Relaxed structures: Fm-3m NbN(100) on I4/mcm CuAl2(101)

12 cells of NbN(100) on 5 of CuAl2(101), with [01-1] along [010]; the film is strained by +2.6% and −3.8% in the plane and +0.5% along its normal. The learned potential PET-MAD placed the film on the substrate, for up to three pairs of terminations. DFT then relaxed up to 6 Å on each side of the interface, with the rest of the substrate held and the rest of the film rigid, and the same atoms of each slab alone.

The interface (70 Al, 35 Cu, 72 N and 72 Nb atoms), relaxed in r2SCAN+rVV10:
249
Lattice="-3.6867 4.721 0 -16.957 -9.442 0 0 0 38.4" pbc="T T F"
Al -19.685 -5.69 6.676
Al -14.819 -5.69 6.676
Al -13.64 -0.969 6.676
Al -8.774 -0.969 6.676
Al -3.907 -0.969 6.676
Cu -15.184 -8.076 6.871
Cu -14.004 -3.355 6.871
Cu -9.138 -3.355 6.871
Cu -7.959 1.366 6.871
Cu -3.093 1.366 6.871
Al -17.595 -7.466 7.247
Al -16.416 -2.745 7.247
Al -11.549 -2.745 7.247
Al -6.683 -2.745 7.247
Al -5.504 1.976 7.247
Al -17.671 -4.984 8.436
Al -12.805 -4.984 8.436
Al -11.625 -0.262 8.436
Al -6.759 -0.262 8.436
Al -1.893 -0.262 8.436
Cu -16.442 -9.078 8.792
Cu -15.263 -4.357 8.792
Cu -10.396 -4.357 8.792
Cu -9.217 0.364 8.792
Cu -4.351 0.364 8.792
Al -15.256 -6.88 9.15
Al -14.076 -2.159 9.15
Al -9.21 -2.159 9.15
Al -4.344 -2.159 9.15
Al -3.165 2.562 9.15
Al -17.746 -7.489 10.302
Al -16.566 -2.768 10.302
Al -11.7 -2.768 10.302
Al -6.834 -2.768 10.302
Al -5.655 1.953 10.302
Cu -16.489 -5.285 10.665
Cu -11.623 -5.285 10.665
Cu -10.444 -0.564 10.665
Cu -5.578 -0.564 10.665
Cu -4.398 4.157 10.665
Al -18.918 -4.609 10.99
Al -14.052 -4.609 10.99
Al -9.186 -4.609 10.99
Al -8.007 0.112 10.99
Al -3.141 0.112 10.99
Al -15.262 -6.909 12.175
Al -14.083 -2.188 12.175
Al -9.217 -2.188 12.175
Al -4.351 -2.188 12.175
Al -3.171 2.533 12.175
Cu -17.695 -6.218 12.515
Cu -12.829 -6.218 12.515
Cu -11.65 -1.498 12.515
Cu -6.784 -1.497 12.515
Cu -5.604 3.223 12.515
Al -16.436 -4.025 12.855
Al -11.569 -4.025 12.855
Al -10.39 0.696 12.855
Al -5.524 0.696 12.855
Al -0.658 0.696 12.855
Al -18.934 -4.607 14.038
Al -9.212 -4.63 14.006
Al -8.023 0.113 14.022
Al -3.169 0.091 14.009
Al -14.078 -4.64 14.056
Cu -14.001 -7.135 14.445
Cu -12.828 -2.448 14.367
Cu -7.957 -2.407 14.353
Cu -6.796 2.312 14.406
Cu -1.942 2.324 14.393
Al -16.43 -6.434 14.735
Al -10.389 -1.754 14.721
Al -5.524 -1.759 14.701
Al -4.355 2.945 14.697
Al -15.238 -1.758 14.772
Al -0.697 0.677 15.715
Al -10.353 0.683 15.848
Al -5.561 0.66 15.812
Al -11.48 -4.067 15.882
Al -16.402 -4.024 15.885
Cu -9.063 -3.381 16.19
Cu -3.125 1.308 16.221
Cu -15.222 -8.096 16.288
Cu -13.961 -3.434 16.257
Cu -7.967 1.364 16.281
Al -12.695 -1.156 16.546
Al -7.783 -1.157 16.563
Al -18.729 -6.084 16.655
Al -2.951 -1.295 16.683
Al -13.859 -5.96 16.773
Al -10.254 -1.855 17.683
Cu -20.308 -4.57 17.8
Al -15.079 -1.826 17.903
Cu -4.394 0.292 17.898
Al -16.419 -6.723 18.134
Cu -15.273 -4.348 18.123
Cu -9.214 0.353 18.056
Cu -10.136 -4.349 18.182
Al -17.771 -4.211 18.278
Al -12.511 -3.381 18.255
Al -7.747 -3.306 18.425
Al -1.986 0.631 18.425
Al -4.231 2.706 18.41
Al -5.29 -1.853 18.453
Al -6.71 0.844 18.505
Nb -11.551 -0.939 19.955
N -16.62 -6.93 20.148
N -18.338 -4.45 20.164
Nb -11.964 -5.162 20.348
N -5.032 -1.581 20.428
N -2.077 0.62 20.366
N -4.131 2.862 20.378
Nb -16.779 -9.072 20.495
Nb -18.79 -6.568 20.493
Nb -13.891 -2.853 20.496
Nb -2.764 -1.522 20.483
Nb -4.364 0.56 20.547
N -6.638 0.914 20.452
Nb -16.277 -4.833 20.643
N -7.462 -3.542 20.628
Nb -9.644 -3.179 20.613
Nb -7.308 -1.249 20.602
Nb -14.469 -7.062 20.716
N -14.111 -4.989 20.722
N -9.534 -1.101 20.659
Nb -8.944 0.915 20.66
N -9.817 -5.431 20.795
N -11.732 -2.969 20.797
N -16.018 -2.591 20.797
Nb -16.69 -6.978 22.502
Nb -18.56 -4.659 22.527
Nb -2.352 0.578 22.505
Nb -3.985 2.797 22.472
Nb -4.711 -1.517 22.581
Nb -6.776 1.033 22.592
N -17.075 -9.162 22.697
N -18.808 -6.788 22.711
N -11.959 -5.111 22.729
N -6.169 3.133 22.696
N -14.584 -7.296 22.838
N -16.366 -4.785 22.823
N -9.631 -3.293 22.826
Nb -7.459 -3.3 22.755
N -13.955 -2.92 22.803
N -6.88 -1.158 22.765
Nb -9.15 -1.122 22.77
N -11.314 -0.758 22.83
N -4.559 0.693 22.754
N -8.969 1.08 22.834
Nb -14.159 -5.125 22.866
Nb -11.763 -2.878 22.939
Nb -16.106 -2.51 22.904
Nb -13.48 -0.777 22.915
N -16.837 -7.105 24.781
N -18.582 -4.626 24.833
N -2.289 0.522 24.825
N -4.044 2.873 24.793
N -4.642 -1.322 24.873
N -6.686 0.929 24.902
Nb -17.083 -9.223 25.05
Nb -14.715 -7.12 25.044
Nb -11.959 -5.349 24.994
Nb -16.406 -5.001 25.042
N -7.411 -3.449 24.989
Nb -9.588 -3.028 25.035
Nb -14.01 -2.692 25.023
Nb -6.84 -1.273 25.015
Nb -11.24 -0.958 25.006
N -9.032 -0.894 24.985
Nb -4.485 0.808 25.02
Nb -8.876 1.309 25.034
Nb -6.164 3.082 25.046
Nb -18.897 -6.777 25.084
N -9.736 -5.247 25.058
N -14.155 -4.929 25.058
N -11.829 -3.134 25.073
N -16.217 -2.788 25.053
N -17.079 -9.124 27.176
N -14.56 -7.157 27.176
Nb -16.741 -6.961 27.176
N -18.922 -6.764 27.176
Nb -9.86 -5.387 27.176
N -12.041 -5.19 27.176
Nb -14.222 -4.994 27.176
N -16.403 -4.797 27.176
Nb -18.584 -4.6 27.176
Nb -7.341 -3.42 27.176
N -9.522 -3.223 27.176
Nb -11.703 -3.026 27.176
N -13.884 -2.83 27.176
Nb -16.065 -2.633 27.176
Nb -4.822 -1.453 27.176
N -7.003 -1.256 27.176
Nb -9.184 -1.059 27.176
N -11.365 -0.863 27.176
Nb -2.303 0.514 27.176
N -4.484 0.711 27.176
Nb -6.665 0.908 27.176
N -8.846 1.104 27.176
Nb -4.146 2.875 27.176
N -6.327 3.072 27.176
N -16.734 -6.962 29.344
N -9.852 -5.388 29.344
N -14.215 -4.995 29.344
N -18.577 -4.601 29.344
N -7.333 -3.421 29.344
N -11.696 -3.028 29.344
N -16.058 -2.634 29.344
N -4.814 -1.454 29.344
N -9.177 -1.061 29.344
N -2.296 0.513 29.344
N -6.658 0.907 29.344
N -4.139 2.874 29.344
Nb -17.07 -9.125 29.539
Nb -14.551 -7.158 29.539
Nb -18.914 -6.765 29.539
Nb -12.033 -5.191 29.539
Nb -16.395 -4.797 29.539
Nb -9.514 -3.224 29.539
Nb -13.876 -2.83 29.539
Nb -6.995 -1.257 29.539
Nb -11.357 -0.863 29.539
Nb -4.476 0.71 29.539
Nb -8.838 1.104 29.539
Nb -6.319 3.071 29.539
Nb -16.733 -6.965 31.468
Nb -9.852 -5.392 31.468
Nb -14.214 -4.998 31.468
Nb -18.576 -4.605 31.468
Nb -7.333 -3.425 31.468
Nb -11.695 -3.031 31.468
Nb -16.057 -2.638 31.468
Nb -4.814 -1.458 31.468
Nb -9.176 -1.064 31.468
Nb -2.295 0.509 31.468
Nb -6.657 0.903 31.468
Nb -4.138 2.87 31.468
N -17.069 -9.126 31.739
N -14.55 -7.159 31.739
N -18.913 -6.766 31.739
N -12.032 -5.192 31.739
N -16.394 -4.799 31.739
N -9.513 -3.225 31.739
N -13.875 -2.832 31.739
N -6.994 -1.258 31.739
N -11.356 -0.865 31.739
N -4.475 0.709 31.739
N -8.837 1.102 31.739
N -6.318 3.069 31.739

The strained slab of Fm-3m NbN(100) alone (72 N and 72 Nb atoms), relaxed in r2SCAN+rVV10:
144
Lattice="-3.6867 4.721 0 -16.957 -9.442 0 0 0 25.6" pbc="T T F"
N -10.008 -5.437 6.931
N -11.841 -3.067 6.944
N -14.352 -5.058 7.119
N -7.474 -3.481 7.127
N -16.222 -2.668 7.14
N -9.352 -1.101 7.127
N -2.439 0.439 7.133
N -4.309 2.818 7.136
N -16.922 -7.028 7.174
N -18.738 -4.69 7.172
N -4.971 -1.488 7.167
N -6.783 0.854 7.165
Nb -12.141 -5.202 7.339
Nb -11.561 -0.932 7.342
Nb -9.682 -3.287 7.36
Nb -14.001 -2.862 7.361
Nb -14.754 -7.245 7.463
Nb -16.534 -4.843 7.46
Nb -7.169 -1.31 7.457
Nb -0.27 0.241 7.474
Nb -4.593 0.671 7.476
Nb -8.958 1.075 7.462
Nb -2.149 2.589 7.479
Nb -6.483 3.017 7.472
Nb -10.036 -5.44 9.236
Nb -11.892 -3.099 9.276
N -12.221 -5.277 9.444
Nb -14.415 -4.927 9.367
Nb -7.619 -3.403 9.408
Nb -16.126 -2.789 9.393
Nb -9.305 -1.253 9.383
N -11.521 -0.915 9.434
Nb -16.776 -7.132 9.475
N -18.942 -6.724 9.54
N -16.627 -4.932 9.549
Nb -18.781 -4.519 9.476
N -9.79 -3.347 9.505
N -13.985 -2.818 9.528
Nb -4.919 -1.663 9.477
N -7.086 -1.26 9.538
N -0.367 0.17 9.536
N -4.764 0.543 9.537
Nb -2.529 0.569 9.465
N -9.158 0.927 9.537
Nb -6.932 0.943 9.475
Nb -4.218 2.686 9.47
N -6.38 3.087 9.534
N -14.566 -7.099 9.556
N -10.045 -5.409 11.491
N -14.229 -4.903 11.604
N -7.466 -3.467 11.646
N -11.834 -3.066 11.559
N -9.503 -1.216 11.618
N -16.934 -7.056 11.695
N -18.581 -4.539 11.69
N -16.194 -2.677 11.654
N -5.122 -1.624 11.688
N -2.344 0.534 11.678
N -6.752 0.891 11.688
N -4.399 2.736 11.681
Nb -14.701 -7.029 11.783
Nb -12.129 -5.22 11.807
Nb -16.395 -4.908 11.768
Nb -9.653 -3.348 11.805
Nb -13.97 -2.757 11.826
Nb -2.904 -1.602 11.758
Nb -7.306 -1.251 11.762
Nb -11.639 -0.898 11.796
Nb -0.152 0.152 11.759
Nb -4.554 0.514 11.759
Nb -8.964 0.876 11.76
Nb -2.185 2.759 11.758
N -14.752 -7.252 13.903
Nb -16.933 -7.055 13.903
Nb -10.052 -5.481 13.903
N -12.233 -5.285 13.903
Nb -14.414 -5.088 13.903
N -16.596 -4.891 13.903
Nb -18.777 -4.694 13.903
Nb -7.533 -3.514 13.903
N -9.714 -3.318 13.903
Nb -11.896 -3.121 13.903
N -14.077 -2.924 13.903
Nb -16.258 -2.727 13.903
Nb -5.014 -1.547 13.903
N -7.195 -1.35 13.903
Nb -9.377 -1.154 13.903
N -11.558 -0.957 13.903
N -0.314 0.223 13.903
Nb -2.495 0.42 13.903
N -4.676 0.617 13.903
Nb -6.858 0.813 13.903
N -9.039 1.01 13.903
N -2.158 2.584 13.903
Nb -4.339 2.78 13.903
N -6.52 2.977 13.903
N -16.926 -7.056 16.071
N -10.045 -5.482 16.071
N -14.407 -5.089 16.071
N -18.77 -4.695 16.071
N -7.526 -3.515 16.071
N -11.888 -3.122 16.071
N -16.251 -2.728 16.071
N -5.007 -1.548 16.071
N -9.369 -1.155 16.071
N -2.488 0.419 16.071
N -6.85 0.812 16.071
N -4.332 2.779 16.071
Nb -14.744 -7.252 16.266
Nb -12.225 -5.285 16.266
Nb -16.587 -4.892 16.266
Nb -9.706 -3.318 16.266
Nb -14.068 -2.925 16.266
Nb -7.187 -1.351 16.266
Nb -11.55 -0.958 16.266
Nb -0.306 0.223 16.266
Nb -4.668 0.616 16.266
Nb -9.03 1.009 16.266
Nb -2.149 2.583 16.266
Nb -6.512 2.977 16.266
Nb -16.926 -7.06 18.194
Nb -10.044 -5.486 18.194
Nb -14.407 -5.093 18.194
Nb -18.769 -4.699 18.194
Nb -7.526 -3.519 18.194
Nb -11.888 -3.125 18.194
Nb -16.25 -2.732 18.194
Nb -5.006 -1.552 18.194
Nb -9.369 -1.158 18.194
Nb -2.488 0.415 18.194
Nb -6.85 0.809 18.194
Nb -4.331 2.776 18.194
N -14.743 -7.254 18.465
N -12.224 -5.287 18.465
N -16.586 -4.893 18.465
N -9.705 -3.32 18.465
N -14.068 -2.926 18.465
N -7.186 -1.352 18.465
N -11.549 -0.959 18.465
N -0.305 0.221 18.465
N -4.667 0.615 18.465
N -9.03 1.008 18.465
N -2.148 2.582 18.465
N -6.511 2.975 18.465
